Relaxed structures from a DFT study of an O vacancy near the interface of HfO2/SiO2 on Si(001)

They can include metastable forms and reference structures, such as a clean host or a free molecule. Learned potentials proposed many of the starting structures, and made any amorphous part.

A periodic cell (H8Hf66O259Si244), relaxed in HSE06:
577
Lattice="10.8885 10.8885 0 -10.8885 10.8885 0 1.0762 -0.3654 37.9438" pbc="T T T"
O -2.562 8.107 0.209
O -8.029 13.61 0.155
O 2.859 13.609 0.156
O -2.562 18.995 0.21
Si -1.421 9.26 0.262
Si -6.852 14.733 0.288
Si 4.036 14.732 0.289
Si -1.42 20.148 0.263
Si 1.601 1.723 0.42
Si 2.01 7.048 0.37
Si -6.779 9.384 0.427
Si 4.11 9.384 0.428
Si 1.601 12.611 0.422
Si 2.011 17.936 0.371
Si -3.681 6.968 0.496
Si -3.682 17.857 0.497
Si -1.707 3.568 0.619
Si -3.379 12.678 0.578
Si 7.511 12.679 0.578
Si -1.707 14.456 0.619
Si 0.249 8.143 1.544
Si 0.249 19.03 1.544
Si -8.055 10.938 1.622
Si 2.834 10.937 1.622
Si 3.03 5.456 1.714
Si -5.249 8.188 1.746
Si 5.639 8.188 1.747
Si -2.402 10.898 1.713
Si 8.487 10.898 1.713
Si -5.213 13.664 1.661
Si 5.676 13.664 1.661
Si 3.03 16.344 1.715
Si -2.574 5.381 1.801
Si -2.575 16.269 1.8
Si 0.106 2.757 1.854
Si 0.106 13.645 1.855
Si -1.097 6.79 2.992
Si -9.357 9.529 2.995
Si 1.531 9.529 2.995
Si -3.851 9.567 3.044
Si 7.038 9.567 3.045
Si -6.614 12.263 2.978
Si 4.275 12.263 2.978
Si -1.097 17.678 2.992
Si 1.563 4.155 3.064
Si -6.544 6.796 3.122
Si 4.344 6.796 3.123
Si 1.564 15.043 3.065
Si -1.101 1.287 3.188
Si -3.961 4.104 3.156
Si -1.101 12.175 3.189
Si -3.961 14.992 3.156
Si -2.536 2.704 4.431
Si 0.216 5.485 4.435
Si -7.974 8.187 4.38
Si -2.479 8.16 4.365
Si 2.915 8.186 4.38
Si -5.255 10.912 4.38
Si 5.634 10.912 4.38
Si -7.957 13.625 4.373
Si -2.536 13.592 4.431
Si 2.932 13.625 4.373
Si 0.216 16.373 4.435
Si -2.479 19.049 4.365
Si -5.243 5.464 4.532
Si -10.629 10.832 4.49
Si 0.26 10.832 4.491
Si -5.243 16.352 4.532
Si -1.153 4.088 5.765
Si 4.254 4.078 5.796
Si -3.828 6.832 5.796
Si 1.57 6.842 5.773
Si -6.6 9.54 5.754
Si -1.149 9.493 5.789
Si 4.288 9.54 5.753
Si -3.904 12.249 5.773
Si 6.985 12.249 5.773
Si -9.28 12.257 5.78
Si 1.609 12.257 5.78
Si -1.153 14.976 5.765
Si 4.254 14.967 5.797
Si -3.828 17.721 5.796
Si 1.571 17.731 5.773
Si -1.149 20.382 5.788
Si 0.216 2.725 7.123
Si 2.912 5.47 7.127
Si -5.224 8.189 7.129
Si 5.664 8.188 7.128
Si -2.523 10.883 7.105
Si 8.366 10.883 7.105
Si -5.249 13.615 7.131
Si 0.216 13.614 7.123
Si 5.64 13.615 7.131
Si 2.912 16.358 7.127
Si -2.493 5.446 7.155
Si 0.209 8.155 7.157
Si -7.934 10.904 7.152
Si 2.955 10.903 7.151
Si -2.493 16.334 7.155
Si 0.209 19.044 7.157
Si -1.17 1.36 8.464
Si -3.887 4.08 8.488
Si 1.563 4.113 8.48
Si -6.591 6.808 8.48
Si -1.142 6.804 8.527
Si 4.297 6.808 8.48
Si -9.315 9.527 8.488
Si -3.859 9.545 8.492
Si 1.573 9.527 8.488
Si 7.029 9.545 8.491
Si -1.17 12.248 8.465
Si -6.572 12.266 8.514
Si 4.316 12.265 8.514
Si -3.887 14.969 8.488
Si 1.562 15.002 8.48
Si -1.143 17.693 8.527
Si 2.955 2.783 9.827
Si -7.934 8.18 9.848
Si 2.955 8.18 9.848
Si 0.171 10.867 9.817
Si 11.059 10.867 9.817
Si -2.538 13.594 9.844
Si 8.35 13.594 9.843
Si 2.955 13.672 9.826
Si -5.238 5.445 9.85
Si 0.213 5.44 9.875
Si 5.65 5.445 9.851
Si -2.52 8.176 9.867
Si 8.368 8.176 9.867
Si -5.192 10.911 9.859
Si 5.697 10.91 9.859
Si 0.212 16.329 9.875
Si 1.564 1.378 11.06
Si 1.564 12.267 11.06
Si -1.2 4.083 11.183
Si -3.899 6.816 11.207
Si 1.588 6.82 11.206
Si 6.989 6.816 11.207
Si -6.53 9.533 11.187
Si 4.358 9.532 11.187
Si -1.202 14.972 11.184
Si 1.588 17.709 11.205
Si 4.317 4.105 11.26
Si -1.181 9.538 11.252
Si 9.708 9.538 11.252
Si -3.86 12.246 11.276
Si 7.029 12.246 11.275
Si 4.317 14.993 11.259
Si 0.177 2.653 12.419
Si -7.918 10.973 12.389
Si 2.97 10.973 12.388
Si 0.176 13.542 12.418
Si -2.548 5.463 12.558
Si 2.967 5.517 12.595
Si -5.204 8.181 12.621
Si 0.222 8.173 12.565
Si 5.683 8.18 12.622
Si -5.21 13.619 12.646
Si 5.678 13.618 12.644
Si -2.55 16.351 12.56
Si 2.967 16.405 12.594
Si 0.222 19.062 12.564
Si -2.556 10.849 12.685
Si 8.333 10.849 12.684
Si 1.532 4.043 13.693
Si -9.218 9.605 13.73
Si 1.669 9.605 13.729
Si 1.532 14.932 13.692
Si -1.157 6.817 13.914
Si -6.609 12.204 13.915
Si -1.101 12.212 13.911
Si 4.279 12.204 13.914
Si 9.789 12.21 13.911
Si -1.157 17.706 13.913
Si -6.635 6.924 14.036
Si 4.253 6.924 14.039
Si -3.876 15.013 14.011
Si 7.014 15.012 14.007
Si -3.882 9.479 14.139
Si 7.007 9.479 14.138
Si 0.045 5.179 15.05
Si 0.045 16.069 15.049
Si 0.565 0.186 15.147
Si 2.622 2.521 15.054
Si 0.563 11.075 15.146
Si 2.621 13.409 15.053
Si -2.162 2.968 15.168
Si -7.607 8.78 15.205
Si 3.28 8.782 15.205
Si -5.788 10.405 15.217
Si 5.1 10.404 15.215
Si -2.162 13.858 15.17
Si -5.031 5.768 15.297
Si 5.856 5.77 15.305
Si -2.645 7.844 15.453
Si 8.245 7.846 15.451
O 1.564 1.397 15.586
O -1.049 4.084 15.647
O 1.564 12.285 15.586
O -1.048 14.974 15.647
O -3.824 6.765 15.752
O 7.066 6.766 15.752
H 0.828 5.803 16.138
H 0.828 16.692 16.138
O 3.046 3.332 16.396
O 3.042 14.221 16.394
O 0.319 10.254 16.546
O -2.714 13.09 16.501
O 8.171 13.088 16.499
O 0.323 21.143 16.548
H -5.509 10.833 16.617
H 5.379 10.831 16.616
O 5.128 5.41 16.716
O 2.5 8.67 16.676
O 5.127 16.287 16.704
O 2.5 19.553 16.674
O -1.975 8.099 16.94
O -1.972 18.99 16.936
Si 1.291 9.375 17.521
Si 1.295 20.262 17.522
Si 2.585 3.395 17.944
Si 2.584 14.285 17.942
O -4.413 14.44 17.891
O 6.471 14.431 17.894
O -0.847 5.931 17.987
Si -3.024 13.618 17.997
Si 7.862 13.612 17.996
O -0.846 16.823 17.99
O 1.068 4.001 18.07
Si 5.317 4.652 18.12
O 1.068 14.891 18.073
Si 5.316 15.537 18.111
Si -1.093 7.519 18.184
O 0.343 8.26 18.205
Si -1.094 18.411 18.183
O 0.343 19.151 18.207
O -1.668 3.492 18.475
O -1.665 14.385 18.477
O 3.827 4.216 18.618
Si -0.389 4.509 18.636
O -8.229 12.804 18.561
O 2.663 12.805 18.559
O 3.826 15.107 18.614
Si -0.387 15.402 18.641
O -8.917 10.275 18.681
O 1.961 10.279 18.683
O -3.42 12.404 18.96
O 7.47 12.397 18.96
O -4.941 5.575 19.28
O 5.946 5.568 19.298
Si -8.827 11.662 19.515
Si 2.06 11.667 19.514
O -1.861 7.765 19.62
O -1.869 18.66 19.615
O 0.556 1.272 19.888
O 0.56 12.177 19.889
O -4.22 10.094 19.974
O 6.662 10.089 19.977
O -0.18 4.741 20.209
O -0.176 15.635 20.213
Si 7.528 11.448 20.251
Si -3.359 11.456 20.251
O -1.765 11.176 20.458
O 9.12 11.156 20.454
Si -4.509 5.201 20.797
Si -4.502 16.086 20.814
O -7.962 11.499 20.862
O 2.926 11.496 20.86
Si -0.502 1.039 21.058
O -3.071 4.549 21.088
Si -0.498 11.947 21.06
O -3.061 15.431 21.093
Si -1.692 8.001 21.219
Si -1.695 18.895 21.213
Hf -4.897 8.814 21.293
Hf 5.996 8.808 21.3
O 5.272 15.065 21.424
O -4.521 6.673 21.496
O 6.381 6.673 21.508
O -5.612 15.069 21.451
O -0.538 8.965 21.616
O -3.829 12.119 21.636
O 7.062 12.115 21.636
O -0.533 19.849 21.607
O 3.242 5.78 21.676
O 3.241 16.669 21.651
Hf -1.179 4.477 21.823
Hf -1.171 15.385 21.835
O -0.857 2.425 21.899
O -6.741 8.246 21.868
O 4.15 8.246 21.882
O -0.844 13.331 21.909
O -3.042 8.568 22.032
O 7.852 8.576 22.038
O -1.575 6.588 22.065
O -1.579 17.481 22.056
O 1.556 18.619 22.134
O 2.847 3.172 22.18
Si 3.883 4.392 22.203
O 1.554 7.729 22.153
O 2.844 14.059 22.161
Si 3.88 15.281 22.176
O 0.151 0.289 22.339
O 0.154 11.192 22.338
Si 3.013 7.211 22.375
Si 3.012 18.095 22.361
O -5.48 10.274 22.575
O 5.411 10.274 22.579
Hf -7.76 11.942 22.776
Hf 3.129 11.944 22.773
Hf 0.694 9.258 23.13
Hf 0.693 20.129 23.127
O 0.38 4.822 23.152
O 0.421 15.753 23.163
Hf -3.32 6.65 23.318
O -8.303 9.976 23.28
O 2.592 9.981 23.283
Hf -3.298 17.545 23.336
Hf -4.318 11.751 23.524
Hf 6.57 11.756 23.524
O -6.005 12.841 23.576
O 4.88 12.844 23.571
O 1.577 1.839 23.721
O 1.582 12.732 23.731
O -4.432 5.03 23.83
O 3.841 15.516 23.829
O -4.41 15.922 23.835
O 3.838 4.624 23.856
O -2.045 4.882 23.943
O -2.025 15.751 23.933
Hf -0.456 1.556 23.952
O 3.345 7.235 24.047
O -5.018 7.623 24.039
O 5.879 7.628 24.047
Hf -0.456 12.46 23.953
O -2.485 12.88 24.004
O 8.399 12.887 24.007
O 3.341 18.115 24.032
Hf -6.456 9.206 24.123
Hf 4.441 9.212 24.129
Hf 1.837 3.849 24.178
Hf 1.86 14.742 24.154
Hf -0.473 6.052 24.728
O 0.563 7.849 24.66
O -0.25 10.637 24.731
O 10.636 10.623 24.737
Hf -0.441 16.906 24.75
O 0.573 18.695 24.652
O -2.176 7.453 24.782
O -2.162 18.349 24.797
O -4.674 10.169 24.891
O 6.21 10.176 24.898
Hf 5.043 5.937 24.994
Hf -3.39 14.51 25.015
Hf 7.489 14.514 25.013
Hf 5.027 16.827 24.989
O -7.185 11.235 25.064
O 3.7 11.248 25.072
O 0.108 14.034 25.236
O 0.112 3.08 25.261
O 1.367 5.506 25.455
O -4.32 12.582 25.526
O 6.559 12.59 25.525
Hf -6.357 13.092 25.708
Hf 4.526 13.098 25.709
O 2.708 3.023 25.893
O 2.707 13.952 25.877
O -5.307 14.912 25.933
O 5.574 14.92 25.934
Hf 2.15 7.338 26.008
O -7.18 8.778 26.017
O 3.698 8.801 26.027
Hf 2.123 18.198 26.01
O -4.22 6.296 26.335
O 6.695 6.284 26.336
O 3.749 6.048 26.507
O -2.28 9.786 26.519
O 8.604 9.788 26.524
O 3.656 16.867 26.46
O -1.114 6.012 26.604
O -1.086 16.884 26.618
Hf -4.068 10.66 26.749
Hf -2.598 7.599 26.782
Hf 8.302 7.593 26.785
Hf 10.524 10.443 26.79
Hf -0.366 10.463 26.784
Hf 6.821 10.656 26.757
O 1.457 0.785 26.861
O -2.912 3.772 26.908
O 1.269 9.149 26.869
Hf -7.872 10.473 26.901
Hf 3.005 10.497 26.913
O 1.453 11.705 26.851
O -2.905 14.655 26.911
O 1.273 20.02 26.864
O -0.961 1.472 27.047
O -0.964 12.384 27.012
Hf 0.924 13.65 27.136
Hf 0.934 2.723 27.161
O -6.199 11.794 27.344
O 4.677 11.814 27.351
O -4.383 8.841 27.562
O 6.506 8.835 27.563
Hf -4.387 4.932 27.895
Hf -4.379 15.817 27.9
O -0.927 7.942 28.024
O -0.918 18.838 28.018
O 1.939 6.926 28.064
O 1.911 17.781 28.051
O -0.51 3.928 28.202
O -3.631 12.039 28.181
O 7.251 12.046 28.18
O -0.507 14.812 28.213
O 2.236 3.803 28.319
O 2.245 14.66 28.323
Hf -2.02 13.395 28.381
Hf 8.866 13.402 28.379
Hf 3.372 5.487 28.49
O -2.877 6.187 28.545
O -5.984 14.578 28.47
O 4.903 14.586 28.471
Hf 3.359 16.355 28.485
O -2.86 17.07 28.547
Hf -0.943 5.872 28.746
Hf -0.926 16.759 28.747
O -5.702 6.417 28.813
O 5.214 6.409 28.846
O -8.116 9.714 28.865
O 2.757 9.74 28.875
O -0.282 10.347 28.861
O 10.622 10.34 28.871
Hf 0.818 8.527 28.97
Hf 0.83 19.413 28.972
Hf -5.3 12.778 29.202
Hf 5.587 12.785 29.203
O 0.92 1.883 29.361
Hf 5.765 8.347 29.391
Hf -5.135 8.351 29.385
O 0.902 12.768 29.377
O -3.592 14.366 29.409
O 7.292 14.368 29.41
O -5.496 10.493 29.649
O 5.396 10.497 29.641
O -7.166 12.405 29.897
O 3.725 12.409 29.905
O 0.172 6.946 30.106
O 0.175 17.844 30.113
Hf 2.356 2.986 30.201
Hf 2.341 13.861 30.211
O -1.638 12.762 30.269
O 9.263 12.77 30.265
O 2.892 5.121 30.374
O -3.531 8.222 30.379
O 7.374 8.23 30.378
O 2.872 16.004 30.367
Hf -7.295 10.374 30.521
Hf 3.602 10.38 30.523
Hf -0.008 11.382 30.585
Hf 10.89 11.387 30.582
O -1.349 4.654 30.764
O -1.344 15.539 30.768
O -6.482 8.494 30.897
O 4.411 8.498 30.896
O 0.889 9.369 30.878
O 0.915 20.261 30.88
O -5.037 13.388 31.244
O 5.854 13.388 31.247
Hf -2.963 14.138 31.4
Hf 7.924 14.139 31.399
O 1.941 0.858 31.607
O 1.938 11.745 31.608
O 1.066 3.697 31.664
O 1.065 14.584 31.682
Si -3.18 8.419 31.941
Si 7.716 8.42 31.942
Si -0.304 4.502 31.975
Si -0.305 15.392 31.984
O 3.514 3.401 32.058
O -3.816 4.931 32.094
Hf 0.269 7.871 32.137
O 3.516 14.292 32.057
O -3.817 15.818 32.093
Hf 0.277 18.765 32.138
O -1.72 7.857 32.187
O -1.712 18.75 32.192
O 2.4 7.225 32.257
O -3.422 9.963 32.322
O 7.468 9.963 32.327
O -1.011 10.999 32.285
O 9.88 10.993 32.275
O 2.403 18.112 32.26
Hf 2.519 5.199 32.458
Si -6.06 13.494 32.513
Si 4.827 13.494 32.514
Hf 2.519 16.087 32.459
O 0.355 5.822 32.613
O -3.074 12.608 32.64
O 7.822 12.607 32.635
O 0.355 16.715 32.616
O 3.209 9.85 32.698
O -7.677 9.851 32.699
O -4.378 7.6 32.767
O 6.515 7.599 32.761
Si -2.479 11.148 32.932
Si 8.415 11.146 32.929
O -6.643 12.019 32.883
O 4.242 12.018 32.88
O 4.735 16.853 32.949
O 4.736 5.966 32.951
Hf -6.828 7.966 32.963
Hf 4.058 7.965 32.961
Si -8.15 11.372 32.995
Si 2.736 11.37 32.995
O -1.102 3.598 33.092
Si -4.506 5.95 33.103
Si 6.384 5.95 33.101
O -1.107 14.489 33.099
O 0.29 8.714 33.931
O -5.462 14.199 33.855
O 5.427 14.197 33.855
O 0.296 19.606 33.935
O 1.919 0.787 34.315
O 1.919 11.673 34.316
O 2.444 5.222 34.417
O 2.444 16.108 34.418
O -3.7 5.846 34.516
O -3.697 16.736 34.514
O -2.63 10.962 34.554
O 8.269 10.965 34.552
Si -0.897 3.44 34.75
O 3.419 7.635 34.816
Si -0.898 14.327 34.756
O 3.421 18.521 34.818
O 0.625 2.884 35.101
O 0.625 13.771 35.104
O 3.486 2.528 35.342
O -1.259 4.908 35.303
O -1.628 7.459 35.253
O -2.087 13.391 35.274
O 3.487 13.412 35.343
O 8.801 13.395 35.27
O -1.26 15.795 35.311
O -1.625 18.347 35.253
Si 2.449 6.471 35.438
Si -0.136 8.137 35.366
Si -5.779 13.678 35.382
Si 5.111 13.674 35.382
Si 2.45 17.357 35.439
Si -0.133 19.026 35.367
Si 1.957 1.948 35.456
Si -2.406 6.059 35.485
O -4.686 12.461 35.522
O 6.206 12.458 35.52
Si 1.957 12.835 35.457
Si -2.405 16.949 35.486
Si -3.075 12.133 35.57
Si 7.817 12.134 35.567
O 0.942 6.992 35.728
O 0.944 17.88 35.73
O -0.087 9.213 36.611
O -5.455 14.678 36.629
O 5.435 14.674 36.63
O -0.086 20.102 36.613
O 1.874 1.248 36.914
O 2.872 5.906 36.903
O 1.874 12.135 36.915
O 2.873 16.793 36.904
O -3.03 5.999 36.982
O -3.032 16.892 36.982
O -2.744 11.678 37.073
O 8.149 11.681 37.07
H -0.154 3.627 37.232
H -5.057 9.592 37.16
H 5.834 9.591 37.162
H -0.153 14.515 37.233
O -6.788 7.89 37.899
O 4.102 7.89 37.899
